Relaxed crystal structures

CuZrNS (R-3m), relaxed in r2SCAN:
{"group": "R-3m", "cell": {"a": 3.666, "c": 29.366}, "sites": [["Zr", "6c", 0, 0, 0.3773], ["Cu", "6c", 0, 0, 0.1913], ["S", "6c", 0, 0, 0.1091], ["N", "6c", 0, 0, 0.304]]}

Cu3Zr2N2S3 (R3m), relaxed in r2SCAN:
{"group": "R3m", "cell": {"a": 3.662, "c": 38.775}, "sites": [["Zr", "3a", 0, 0, 0.6999], ["Zr", "3a", 0, 0, 0.2999], ["N", "3a", 0, 0, 0.6447], ["N", "3a", 0, 0, 0.3556], ["S", "3a", 0, 0, 0.0833], ["S", "3a", 0, 0, 0.9167], ["S", "3a", 0, 0, 0.5021], ["Cu", "3a", 0, 0, 0.4414], ["Cu", "3a", 0, 0, 0.1527], ["Cu", "3a", 0, 0, 0.5604]]}

Cu3Zr4N4S4 (R-3m), relaxed in r2SCAN:
{"group": "R-3m", "cell": {"a": 7.284, "c": 29.094}, "sites": [["Zr", "6c", 0, 0, 0.3794], ["Zr", "18h", 0.4996, 0.5004, 0.3778], ["Cu", "18h", 0.5034, 0.4966, 0.1913], ["S", "6c", 0, 0, 0.1111], ["S", "18h", 0.501, 0.499, 0.1107], ["N", "6c", 0, 0, 0.3042], ["N", "18h", 0.5002, 0.4998, 0.3037]]}

CuThNS (R-3m), relaxed in r2SCAN:
{"group": "R-3m", "cell": {"a": 3.961, "c": 30.504}, "sites": [["Th", "6c", 0, 0, 0.3821], ["Cu", "6c", 0, 0, 0.1935], ["S", "6c", 0, 0, 0.1159], ["N", "6c", 0, 0, 0.3038]]}

CuZrNS (R-3m), relaxed in r2SCAN:
{"group": "R-3m", "cell": {"a": 3.67, "c": 58.791}, "sites": [["Zr", "6c", 0, 0, 0.7427], ["Zr", "6c", 0, 0, 0.3655], ["N", "6c", 0, 0, 0.7062], ["N", "6c", 0, 0, 0.4021], ["S", "3a", 0, 0, 0], ["S", "3b", 0, 0, 0.5], ["S", "6c", 0, 0, 0.1087], ["Cu", "6c", 0, 0, 0.1492], ["Cu", "6c", 0, 0, 0.4582]]}

Cu15Zr16N16S16 (R3m), relaxed in r2SCAN:
{"group": "R3m", "cell": {"a": 7.322, "c": 58.737}, "sites": [["Zr", "3a", 0, 0, 0.743], ["Zr", "9b", 0.499, 0.501, 0.7433], ["Zr", "3a", 0, 0, 0.2573], ["Zr", "9b", 0.5004, 0.4996, 0.2572], ["Zr", "3a", 0, 0, 0.366], ["Zr", "9b", 0.5, 0.5, 0.3658], ["Zr", "3a", 0, 0, 0.6345], ["Zr", "9b", 0.5002, 0.4998, 0.6347], ["N", "3a", 0, 0, 0.7064], ["N", "9b", 0.4999, 0.5001, 0.7067], ["N", "3a", 0, 0, 0.2939], ["N", "9b", 0.5001, 0.4999, 0.2938], ["N", "3a", 0, 0, 0.4027], ["N", "9b", 0.4994, 0.5006, 0.4025], ["N", "3a", 0, 0, 0.5978], ["N", "9b", 0.5005, 0.4995, 0.598], ["S", "3a", 0, 0, 0.0002], ["S", "9b", 0.4999, 0.5001, 0.0002], ["S", "3a", 0, 0, 0.5012], ["S", "9b", 0.5055, 0.4945, 0.4997], ["S", "3a", 0, 0, 0.1086], ["S", "9b", 0.5033, 0.4967, 0.1095], ["S", "3a", 0, 0, 0.8921], ["S", "9b", 0.4984, 0.5016, 0.891], ["Cu", "9b", 0.4949, 0.5051, 0.1493], ["Cu", "3a", 0, 0, 0.843], ["Cu", "9b", 0.4956, 0.5044, 0.8505], ["Cu", "3a", 0, 0, 0.4557], ["Cu", "9b", 0.5082, 0.4918, 0.4598], ["Cu", "3a", 0, 0, 0.5421], ["Cu", "9b", 0.4921, 0.5079, 0.5409]]}

CuZrNS (R-3m), relaxed in HSEsol:
{"group": "R-3m", "cell": {"a": 3.644, "c": 58.07}, "sites": [["Zr", "6c", 0, 0, 0.7427], ["Zr", "6c", 0, 0, 0.3655], ["N", "6c", 0, 0, 0.7061], ["N", "6c", 0, 0, 0.402], ["S", "3a", 0, 0, 0], ["S", "3b", 0, 0, 0.5], ["S", "6c", 0, 0, 0.1083], ["Cu", "6c", 0, 0, 0.1494], ["Cu", "6c", 0, 0, 0.4579]]}

Cu4Zr6N6Se5 (R-3m), relaxed in r2SCAN:
{"group": "R-3m", "cell": {"a": 3.704, "c": 81.627}, "sites": [["Zr", "6c", 0, 0, 0.349], ["Zr", "6c", 0, 0, 0.398], ["Zr", "6c", 0, 0, 0.7626], ["N", "6c", 0, 0, 0.6773], ["N", "6c", 0, 0, 0.7365], ["N", "6c", 0, 0, 0.4245], ["Se", "6c", 0, 0, 0.0403], ["Se", "6c", 0, 0, 0.121], ["Se", "3b", 0, 0, 0.5], ["Cu", "6c", 0, 0, 0.1515], ["Cu", "6c", 0, 0, 0.4685]]}

CuHf3N3Se2 (R-3m), relaxed in r2SCAN:
{"group": "R-3m", "cell": {"a": 3.645, "c": 70.404}, "sites": [["Hf", "6c", 0, 0, 0.4446], ["Hf", "6c", 0, 0, 0.7416], ["Hf", "6c", 0, 0, 0.6849], ["N", "6c", 0, 0, 0.4141], ["N", "6c", 0, 0, 0.7721], ["N", "6c", 0, 0, 0.3456], ["Se", "6c", 0, 0, 0.0466], ["Se", "6c", 0, 0, 0.1399], ["Cu", "6c", 0, 0, 0.176]]}

Cu7Hf16N16Se12 (R3m), relaxed in r2SCAN:
{"group": "R3m", "cell": {"a": 7.284, "c": 50.687}, "sites": [["Hf", "3a", 0, 0, 0.4236], ["Hf", "9b", 0.5006, 0.4994, 0.4239], ["Hf", "3a", 0, 0, 0.5755], ["Hf", "9b", 0.5003, 0.4997, 0.5769], ["Hf", "3a", 0, 0, 0.7068], ["Hf", "9b", 0.4999, 0.5001, 0.7065], ["Hf", "3a", 0, 0, 0.2941], ["Hf", "9b", 0.4995, 0.5005, 0.2937], ["N", "3a", 0, 0, 0.3814], ["N", "9b", 0.5, 0.5, 0.3817], ["N", "3a", 0, 0, 0.6186], ["N", "9b", 0.5, 0.5, 0.6192], ["N", "3a", 0, 0, 0.7494], ["N", "9b", 0.5005, 0.4995, 0.7491], ["N", "3a", 0, 0, 0.2519], ["N", "9b", 0.5007, 0.4993, 0.2514], ["Se", "3a", 0, 0, 0.0005], ["Se", "9b", 0.5004, 0.4996, 0.0004], ["Se", "3a", 0, 0, 0.1302], ["Se", "9b", 0.4979, 0.5021, 0.1312], ["Se", "3a", 0, 0, 0.8698], ["Se", "9b", 0.4937, 0.5063, 0.8703], ["Cu", "9b", 0.4964, 0.5036, 0.1812], ["Cu", "3a", 0, 0, 0.8206], ["Cu", "9b", 0.4924, 0.5076, 0.8222]]}

Cu7Zr16N16Se12 (R3m), relaxed in r2SCAN:
{"group": "R3m", "cell": {"a": 7.359, "c": 50.701}, "sites": [["Zr", "3a", 0, 0, 0.4238], ["Zr", "9b", 0.5007, 0.4993, 0.4241], ["Zr", "3a", 0, 0, 0.575], ["Zr", "9b", 0.5003, 0.4997, 0.5764], ["Zr", "3a", 0, 0, 0.7068], ["Zr", "9b", 0.4999, 0.5001, 0.7065], ["Zr", "3a", 0, 0, 0.2938], ["Zr", "9b", 0.4995, 0.5005, 0.2934], ["N", "3a", 0, 0, 0.3815], ["N", "9b", 0.5, 0.5, 0.3818], ["N", "3a", 0, 0, 0.6183], ["N", "9b", 0.5, 0.5, 0.6188], ["N", "3a", 0, 0, 0.7496], ["N", "9b", 0.5005, 0.4995, 0.7492], ["N", "3a", 0, 0, 0.2515], ["N", "9b", 0.5007, 0.4993, 0.251], ["Se", "3a", 0, 0, 0.0004], ["Se", "9b", 0.5004, 0.4996, 0.0003], ["Se", "3a", 0, 0, 0.1309], ["Se", "9b", 0.4983, 0.5017, 0.1315], ["Se", "3a", 0, 0, 0.8691], ["Se", "9b", 0.4934, 0.5066, 0.8696], ["Cu", "9b", 0.4961, 0.5039, 0.1815], ["Cu", "3a", 0, 0, 0.8203], ["Cu", "9b", 0.4944, 0.5056, 0.8215]]}

Cu7Zr16N16Se12 (Pm), relaxed in r2SCAN:
{"group": "Pm", "cell": {"a": 6.375, "b": 3.679, "c": 33.836, "beta": 92.97}, "sites": [["Se", "1a", 0, 0, 0], ["Se", "1b", 0.5, 0.5, 0], ["Se", "1a", 0.503, 0, 0.4961], ["Se", "1b", -0.0607, 0.5, 0.4992], ["Se", "1a", 0.0532, 0, 0.1955], ["Se", "1b", 0.554, 0.5, 0.1954], ["Se", "1a", 0.9464, 0, 0.8045], ["Se", "1b", 0.4464, 0.5, 0.8045], ["Se", "1a", 0.1083, 0, 0.3928], ["Se", "1b", 0.6058, 0.5, 0.3909], ["Se", "1a", 0.894, 0, 0.6096], ["Se", "1b", 0.4095, 0.5, 0.6086], ["Zr", "1a", 0.683, 0, 0.0596], ["Zr", "1b", 0.1829, 0.5, 0.0596], ["Zr", "1a", 0.3169, 0, 0.9401], ["Zr", "1b", 0.8169, 0.5, 0.9401], ["Zr", "1a", 0.3706, 0, 0.136], ["Zr", "1b", 0.8706, 0.5, 0.136], ["Zr", "1a", 0.6294, 0, 0.8637], ["Zr", "1b", 0.1293, 0.5, 0.8637], ["Zr", "1a", 0.4031, 0, 0.2545], ["Zr", "1b", 0.9036, 0.5, 0.2549], ["Zr", "1a", 0.5965, 0, 0.7449], ["Zr", "1b", 0.0971, 0.5, 0.745], ["Zr", "1a", 0.7559, 0, 0.3311], ["Zr", "1b", 0.2594, 0.5, 0.3307], ["Zr", "1a", 0.2422, 0, 0.6685], ["Zr", "1b", 0.7442, 0.5, 0.6688], ["N", "1a", 0.3531, 0, 0.0722], ["N", "1b", 0.8531, 0.5, 0.0722], ["N", "1a", 0.6468, 0, 0.9277], ["N", "1b", 0.1468, 0.5, 0.9277], ["N", "1a", 0.7005, 0, 0.1236], ["N", "1b", 0.2005, 0.5, 0.1236], ["N", "1a", 0.2995, 0, 0.8763], ["N", "1b", 0.7994, 0.5, 0.8763], ["N", "1a", 0.7398, 0, 0.2674], ["N", "1b", 0.2404, 0.5, 0.267], ["N", "1a", 0.2601, 0, 0.7326], ["N", "1b", 0.76, 0.5, 0.7327], ["N", "1a", 0.4192, 0, 0.3185], ["N", "1b", 0.9229, 0.5, 0.319], ["N", "1a", 0.5789, 0, 0.6809], ["N", "1b", 0.0796, 0.5, 0.6812], ["Cu", "1a", 0.4587, 0, 0.4251], ["Cu", "1b", 0.9386, 0.5, 0.4264], ["Cu", "1a", 0.3896, 0, 0.5642], ["Cu", "1b", 0.0675, 0.5, 0.573], ["Cu", "1a", 0.1313, 0, 0.4661], ["Cu", "1a", 0.8152, 0, 0.541], ["Cu", "1b", 0.3026, 0.5, 0.5135]]}
